Relaxed structures: P63/m Si3N4(10-10) on Cmcm SnSe(010)

4 cells of Si3N4(10-10) on 5 of SnSe(010), with [0001] along [101]; the film is strained by +3.4% and −1.3% in the plane and −0.3% along its normal. The learned potential PET-MAD placed the film on the substrate, for up to three pairs of terminations. DFT then relaxed up to 6 Å on each side of the interface, with the rest of the substrate held and the rest of the film rigid, and the same atoms of each slab alone.

The strained slab of P63/m Si3N4(10-10) alone (96 N and 72 Si atoms), relaxed in r2SCAN+rVV10:
168
Lattice="4.2284 4.2553 0 -12.6852 8.5105 0 0 0 30.72" pbc="T T F"
N -2.789 3.469 6.534
N -0.675 5.596 6.534
N -8.075 8.787 6.534
N -5.96 10.915 6.534
N -0.77 1.425 6.602
N 1.344 3.552 6.602
N -6.056 6.744 6.602
N -3.941 8.871 6.602
Si -2.165 4.963 7.047
Si -0.051 7.091 7.047
Si -9.565 8.155 7.047
Si -7.451 10.282 7.046
N -5.446 4.004 7.289
N -3.332 6.131 7.289
N -10.732 9.323 7.288
N -8.617 11.45 7.288
Si 0.209 0.433 7.448
Si 2.323 2.561 7.448
Si -5.077 5.752 7.448
Si -2.962 7.88 7.448
Si -1.717 2.396 7.457
Si 0.397 4.523 7.457
Si -7.002 7.715 7.457
Si -4.888 9.842 7.457
N -1.06 3.857 8.418
N 1.054 5.985 8.418
N -8.46 7.049 8.417
N -6.345 9.177 8.418
N -0.089 0.727 9.158
N 2.025 2.854 9.158
N -5.374 6.046 9.158
N -3.26 8.173 9.158
Si 0.918 1.84 10.016
Si 3.033 3.968 10.016
Si -6.481 5.032 10.016
Si -4.367 7.159 10.016
Si -1.178 3.968 10.211
Si 0.936 6.096 10.211
Si -8.578 7.16 10.211
Si -6.463 9.287 10.211
N -2.825 3.492 10.624
N -0.711 5.62 10.624
N -8.111 8.811 10.624
N -5.997 10.939 10.624
N -0.088 2.864 10.974
N 2.026 4.991 10.974
N -7.488 6.055 10.974
N -5.373 8.182 10.974
N -5.517 4.062 11.055
N -3.403 6.189 11.055
N -10.802 9.381 11.055
N -8.688 11.508 11.055
Si -3.907 4.575 11.464
Si -1.793 6.702 11.464
Si -11.307 7.766 11.464
Si -9.193 9.894 11.464
Si 0.095 2.689 12.695
Si 2.209 4.816 12.695
Si -7.305 5.88 12.695
Si -5.191 8.008 12.695
N -0.415 1.081 13.188
N 1.7 3.208 13.188
N -3.759 4.431 13.179
N -5.7 6.4 13.188
N -1.645 6.559 13.179
N -11.159 7.623 13.179
N -3.586 8.527 13.188
N -9.044 9.75 13.179
N -1.017 3.806 13.407
N 1.097 5.934 13.407
N -8.416 6.998 13.407
N -6.302 9.126 13.407
Si -2.641 3.307 13.852
Si -0.527 5.434 13.852
Si -7.926 8.626 13.852
Si -5.812 10.753 13.852
Si -4.723 5.412 14.219
Si -2.609 7.539 14.219
Si -12.123 8.603 14.219
Si -10.009 10.731 14.219
N -5.806 4.373 15.14
N -3.692 6.501 15.14
N -11.092 9.692 15.14
N -8.977 11.82 15.14
N -2.759 3.418 15.578
N -0.645 5.546 15.578
N -8.045 8.737 15.578
N -5.931 10.865 15.578
Si -1.731 4.51 16.499
Si 0.383 6.638 16.499
Si -9.13 7.702 16.499
Si -7.016 9.829 16.499
Si -5.927 4.488 16.865
Si -3.813 6.616 16.865
Si -11.212 9.807 16.865
Si -9.098 11.935 16.865
N -0.153 0.8 17.305
N 1.961 2.928 17.305
N -5.438 6.12 17.305
N -3.324 8.247 17.305
N -4.809 3.364 17.539
N -0.753 3.523 17.532
N -2.694 5.492 17.539
N 1.361 5.651 17.532
N -8.153 6.715 17.532
N -10.094 8.683 17.539
N -6.039 8.843 17.532
N -7.98 10.811 17.539
Si -1.264 1.915 18.023
Si 0.85 4.043 18.023
Si -6.55 7.234 18.023
Si -4.436 9.362 18.023
Si -4.662 3.22 19.254
Si -2.548 5.348 19.254
Si -9.947 8.54 19.254
Si -7.833 10.667 19.254
N -1.079 1.74 19.747
N -3.054 3.736 19.67
N 1.035 3.868 19.747
N -0.94 5.863 19.67
N -6.365 7.059 19.747
N -8.339 9.055 19.67
N -4.251 9.187 19.747
N -6.225 11.182 19.67
N -5.742 4.302 20.095
N -3.628 6.429 20.095
N -11.028 9.621 20.095
N -8.914 11.748 20.095
Si 0.011 0.632 20.502
Si 2.126 2.759 20.502
Si -5.274 5.951 20.502
Si -3.16 8.079 20.502
Si -2.087 2.763 20.699
Si 0.027 4.891 20.699
Si -7.372 8.082 20.699
Si -5.258 10.21 20.699
N -1.079 3.876 21.557
N 1.035 6.004 21.557
N -8.479 7.068 21.557
N -6.365 9.195 21.557
N -0.103 0.743 22.299
N 2.011 2.87 22.299
N -5.388 6.062 22.299
N -3.274 8.189 22.299
Si 0.55 2.21 23.264
Si -1.383 4.178 23.258
Si 2.664 4.338 23.264
Si -6.85 5.402 23.264
Si 0.731 6.306 23.258
Si -8.783 7.369 23.258
Si -4.736 7.529 23.264
Si -6.669 9.497 23.258
N -3.125 3.796 23.427
N -1.011 5.923 23.427
N -8.411 9.115 23.427
N -6.297 11.242 23.427
Si -4.298 4.971 23.64
Si -2.184 7.099 23.64
Si -11.698 8.163 23.64
Si -9.584 10.29 23.64
N -0.401 3.187 24.113
N 1.713 5.315 24.113
N -7.801 6.379 24.113
N -5.687 8.507 24.113
N -5.778 4.327 24.177
N -3.664 6.455 24.177
N -11.063 9.646 24.177
N -8.949 11.774 24.177
